Relaxed crystal structures

Ga3SiCN3 (Pm), relaxed in r2SCANh:
{"group": "Pm", "cell": {"a": 5.127, "b": 3.139, "c": 5.444, "beta": 90.33}, "sites": [["Ga", "1a", 0, 0, 0], ["Ga", "1a", 0.4952, 0, 0.6672], ["Ga", "1b", 0.4999, 0.5, 0.1745], ["Si", "1b", 0.9971, 0.5, 0.5004], ["C", "1a", 0.8828, 0, 0.6501], ["N", "1a", 0.3806, 0, 0.0061], ["N", "1b", 0.3447, 0.5, 0.5005], ["N", "1b", 0.8839, 0.5, 0.1905]]}

PbGa24Si7C8N24 (Cm), relaxed in r2SCANh:
{"group": "Cm", "cell": {"a": 15.006, "b": 12.666, "c": 10.318, "beta": 133.12}, "sites": [["Pb", "2a", 0, 0, 0], ["Ga", "2a", 0.1729, 0, 0.4346], ["Ga", "2a", 0.1758, 0, 0.9266], ["Ga", "2a", 0.6696, 0, 0.4258], ["Ga", "2a", 0.6703, 0, 0.9257], ["Ga", "4b", 0.1694, 0.2489, 0.4244], ["Ga", "4b", 0.1701, 0.2496, 0.9266], ["Ga", "4b", 0.251, 0.3705, 0.7575], ["Ga", "4b", 0.2549, 0.3751, 0.2611], ["Ga", "4b", 0.2584, 0.1249, 0.7642], ["Ga", "4b", 0.2628, 0.1263, 0.2686], ["Ga", "4b", 0.4207, 0.371, 0.6678], ["Ga", "4b", 0.4219, 0.3729, 0.1825], ["Ga", "4b", 0.4248, 0.1242, 0.6786], ["Ga", "4b", 0.4246, 0.1253, 0.1782], ["Si", "2a", 0.0066, 0, 0.5137], ["Si", "2a", 0.5076, 0, 0.0126], ["Si", "2a", 0.5084, 0, 0.5125], ["Si", "4b", 0.0061, 0.2553, 0.0105], ["Si", "4b", 0.0072, 0.2495, 0.5122], ["C", "4b", 0.4181, 0.3548, 0.8557], ["C", "4b", 0.4301, 0.3743, 0.3831], ["C", "4b", 0.4329, 0.1216, 0.8802], ["C", "4b", 0.4362, 0.1259, 0.383], ["N", "2a", 0.0062, 0, 0.2137], ["N", "2a", 0.0067, 0, 0.6889], ["N", "2a", 0.1625, 0, 0.6156], ["N", "2a", 0.1875, 0, 0.1255], ["N", "2a", 0.507, 0, 0.1856], ["N", "2a", 0.5077, 0, 0.6851], ["N", "2a", 0.6618, 0, 0.1091], ["N", "2a", 0.6634, 0, 0.612], ["N", "4b", 0.0065, 0.2493, 0.1844], ["N", "4b", 0.0083, 0.2518, 0.6858], ["N", "4b", 0.1598, 0.2466, 0.6064], ["N", "4b", 0.1612, 0.2493, 0.1095], ["N", "4b", 0.2508, 0.3748, 0.4457], ["N", "4b", 0.254, 0.3748, 0.9507], ["N", "4b", 0.2551, 0.1246, 0.4517], ["N", "4b", 0.2559, 0.1269, 0.9504]]}

Ga24ZrSi7C8N24 (Cm), relaxed in r2SCANh:
{"group": "Cm", "cell": {"a": 15.004, "b": 12.657, "c": 10.3, "beta": 133.13}, "sites": [["Ga", "2a", 0, 0, 0], ["Ga", "2a", 0.0002, 0, 0.4995], ["Ga", "2a", 0.4939, 0, 0], ["Ga", "2a", 0.497, 0, 0.4906], ["Ga", "4b", 0.0001, 0.2504, 0.9994], ["Ga", "4b", 0.0004, 0.2506, 0.5009], ["Ga", "4b", 0.2453, 0.1245, 0.247], ["Ga", "4b", 0.2452, 0.1252, 0.7474], ["Ga", "4b", 0.2483, 0.3727, 0.7448], ["Ga", "4b", 0.249, 0.3719, 0.2549], ["Ga", "4b", 0.4069, 0.1271, 0.6571], ["Ga", "4b", 0.4113, 0.1254, 0.1615], ["Ga", "4b", 0.4147, 0.3751, 0.6642], ["Ga", "4b", 0.4172, 0.3719, 0.1667], ["Zr", "2a", 0.6607, 0, 0.913], ["Si", "2a", 0.162, 0, 0.4132], ["Si", "2a", 0.1621, 0, 0.9127], ["Si", "2a", 0.6634, 0, 0.4124], ["Si", "4b", 0.1624, 0.2506, 0.413], ["Si", "4b", 0.165, 0.2461, 0.9171], ["C", "4b", 0.2341, 0.1261, 0.5428], ["C", "4b", 0.2369, 0.1217, 0.0452], ["C", "4b", 0.2395, 0.3745, 0.5433], ["C", "4b", 0.2491, 0.3599, 0.0644], ["N", "2a", 0.0075, 0, 0.3147], ["N", "2a", 0.0079, 0, 0.816], ["N", "2a", 0.1628, 0, 0.2406], ["N", "2a", 0.1628, 0, 0.7396], ["N", "2a", 0.4848, 0, 0.8027], ["N", "2a", 0.5075, 0, 0.3106], ["N", "2a", 0.6628, 0, 0.2366], ["N", "2a", 0.6636, 0, 0.7185], ["N", "4b", 0.009, 0.2505, 0.8164], ["N", "4b", 0.0097, 0.2526, 0.3183], ["N", "4b", 0.1621, 0.2489, 0.2398], ["N", "4b", 0.1636, 0.2504, 0.7413], ["N", "4b", 0.4139, 0.1269, 0.9752], ["N", "4b", 0.4152, 0.1247, 0.4745], ["N", "4b", 0.4164, 0.3747, 0.9752], ["N", "4b", 0.4184, 0.375, 0.4788]]}

Ga24SnSi7C8N24 (Cm), relaxed in r2SCANh:
{"group": "Cm", "cell": {"a": 14.988, "b": 12.64, "c": 10.303, "beta": 133.12}, "sites": [["Ga", "2a", 0, 0, 0], ["Ga", "2a", 0.0005, 0, 0.4998], ["Ga", "2a", 0.4955, 0, 0.9994], ["Ga", "2a", 0.4979, 0, 0.4925], ["Ga", "4b", 0.0002, 0.2503, 0.9993], ["Ga", "4b", 0.0007, 0.2508, 0.501], ["Ga", "4b", 0.2457, 0.1244, 0.2474], ["Ga", "4b", 0.2457, 0.1252, 0.7477], ["Ga", "4b", 0.2481, 0.3733, 0.7444], ["Ga", "4b", 0.249, 0.3719, 0.2555], ["Ga", "4b", 0.4083, 0.1262, 0.6581], ["Ga", "4b", 0.412, 0.125, 0.1617], ["Ga", "4b", 0.4148, 0.375, 0.6642], ["Ga", "4b", 0.4176, 0.3715, 0.1669], ["Sn", "2a", 0.6671, 0, 0.9209], ["Si", "2a", 0.1621, 0, 0.4133], ["Si", "2a", 0.1627, 0, 0.9134], ["Si", "2a", 0.6636, 0, 0.4124], ["Si", "4b", 0.1629, 0.2504, 0.4135], ["Si", "4b", 0.1642, 0.2461, 0.9156], ["C", "4b", 0.2348, 0.1258, 0.5435], ["C", "4b", 0.2374, 0.1223, 0.0457], ["C", "4b", 0.2397, 0.3745, 0.5434], ["C", "4b", 0.2486, 0.3601, 0.064], ["N", "2a", 0.0072, 0, 0.3143], ["N", "2a", 0.0084, 0, 0.8164], ["N", "2a", 0.1627, 0, 0.2406], ["N", "2a", 0.1632, 0, 0.7402], ["N", "2a", 0.4885, 0, 0.8038], ["N", "2a", 0.5079, 0, 0.3114], ["N", "2a", 0.6633, 0, 0.2374], ["N", "2a", 0.6638, 0, 0.7188], ["N", "4b", 0.0089, 0.2505, 0.8162], ["N", "4b", 0.0099, 0.2526, 0.3184], ["N", "4b", 0.1623, 0.2487, 0.24], ["N", "4b", 0.1637, 0.2506, 0.7412], ["N", "4b", 0.4153, 0.1246, 0.4744], ["N", "4b", 0.4146, 0.1265, 0.9752], ["N", "4b", 0.4162, 0.3748, 0.9751], ["N", "4b", 0.4186, 0.3748, 0.4789]]}

Ga24GeSi7C8N24 (Cm), relaxed in r2SCANh:
{"group": "Cm", "cell": {"a": 14.942, "b": 12.58, "c": 10.272, "beta": 133.11}, "sites": [["Ga", "2a", 0, 0, 0], ["Ga", "2a", 0.0002, 0, 0.5], ["Ga", "2a", 0.4984, 0, 0.9998], ["Ga", "2a", 0.4993, 0, 0.4978], ["Ga", "4b", 0.0002, 0.2503, 0.5003], ["Ga", "4b", 0.0001, 0.2502, 0.9998], ["Ga", "4b", 0.2461, 0.1248, 0.2484], ["Ga", "4b", 0.2461, 0.1251, 0.7484], ["Ga", "4b", 0.2472, 0.3741, 0.2512], ["Ga", "4b", 0.247, 0.3744, 0.7473], ["Ga", "4b", 0.4113, 0.1253, 0.6612], ["Ga", "4b", 0.4125, 0.125, 0.1624], ["Ga", "4b", 0.4134, 0.375, 0.6632], ["Ga", "4b", 0.4145, 0.3739, 0.1642], ["Ge", "2a", 0.6653, 0, 0.9182], ["Si", "2a", 0.1627, 0, 0.4141], ["Si", "2a", 0.1629, 0, 0.9141], ["Si", "2a", 0.6631, 0, 0.4137], ["Si", "4b", 0.1631, 0.2486, 0.9144], ["Si", "4b", 0.1629, 0.2501, 0.4141], ["C", "4b", 0.2368, 0.1253, 0.5455], ["C", "4b", 0.2377, 0.1242, 0.0463], ["C", "4b", 0.2384, 0.3748, 0.5454], ["C", "4b", 0.2416, 0.37, 0.0526], ["N", "2a", 0.0077, 0, 0.3155], ["N", "2a", 0.0081, 0, 0.8162], ["N", "2a", 0.1629, 0, 0.2406], ["N", "2a", 0.163, 0, 0.7405], ["N", "2a", 0.5008, 0, 0.8116], ["N", "2a", 0.5079, 0, 0.3146], ["N", "2a", 0.663, 0, 0.2394], ["N", "2a", 0.6635, 0, 0.7326], ["N", "4b", 0.0082, 0.2502, 0.816], ["N", "4b", 0.0086, 0.2508, 0.3168], ["N", "4b", 0.1627, 0.2496, 0.2404], ["N", "4b", 0.1631, 0.2502, 0.7407], ["N", "4b", 0.4153, 0.1255, 0.9754], ["N", "4b", 0.4155, 0.1249, 0.4751], ["N", "4b", 0.416, 0.3749, 0.9754], ["N", "4b", 0.4167, 0.3749, 0.4766]]}

Ga24TiSi7C8N24 (Cm), relaxed in r2SCANh:
{"group": "Cm", "cell": {"a": 14.959, "b": 12.612, "c": 10.277, "beta": 133.12}, "sites": [["Ga", "2a", 0, 0, 0], ["Ga", "2a", 0.0001, 0, 0.4998], ["Ga", "2a", 0.4971, 0, 0.0007], ["Ga", "2a", 0.4981, 0, 0.4954], ["Ga", "4b", 0.0001, 0.2502, 0.5004], ["Ga", "4b", 0.0001, 0.2503, 0.9998], ["Ga", "4b", 0.2457, 0.1248, 0.2478], ["Ga", "4b", 0.2458, 0.125, 0.7482], ["Ga", "4b", 0.2474, 0.3738, 0.2518], ["Ga", "4b", 0.2474, 0.3735, 0.7474], ["Ga", "4b", 0.4101, 0.1263, 0.6601], ["Ga", "4b", 0.4119, 0.1252, 0.1622], ["Ga", "4b", 0.4136, 0.3751, 0.6634], ["Ga", "4b", 0.4151, 0.3738, 0.1647], ["Ti", "2a", 0.6615, 0, 0.9132], ["Si", "2a", 0.1625, 0, 0.9135], ["Si", "2a", 0.1627, 0, 0.414], ["Si", "2a", 0.6631, 0, 0.414], ["Si", "4b", 0.1627, 0.2503, 0.4138], ["Si", "4b", 0.1638, 0.2478, 0.9155], ["C", "4b", 0.2361, 0.1255, 0.5447], ["C", "4b", 0.2373, 0.1232, 0.0458], ["C", "4b", 0.2386, 0.3747, 0.5452], ["C", "4b", 0.2437, 0.3669, 0.0557], ["N", "2a", 0.008, 0, 0.3157], ["N", "2a", 0.0079, 0, 0.8159], ["N", "2a", 0.1629, 0, 0.2406], ["N", "2a", 0.1629, 0, 0.7401], ["N", "2a", 0.4959, 0, 0.8094], ["N", "2a", 0.5076, 0, 0.3135], ["N", "2a", 0.6629, 0, 0.2394], ["N", "2a", 0.6633, 0, 0.7294], ["N", "4b", 0.0084, 0.25, 0.8161], ["N", "4b", 0.0088, 0.2512, 0.3171], ["N", "4b", 0.1626, 0.2496, 0.2403], ["N", "4b", 0.1633, 0.2499, 0.7409], ["N", "4b", 0.4154, 0.125, 0.4749], ["N", "4b", 0.4149, 0.126, 0.9755], ["N", "4b", 0.4163, 0.3748, 0.9755], ["N", "4b", 0.417, 0.3751, 0.477]]}
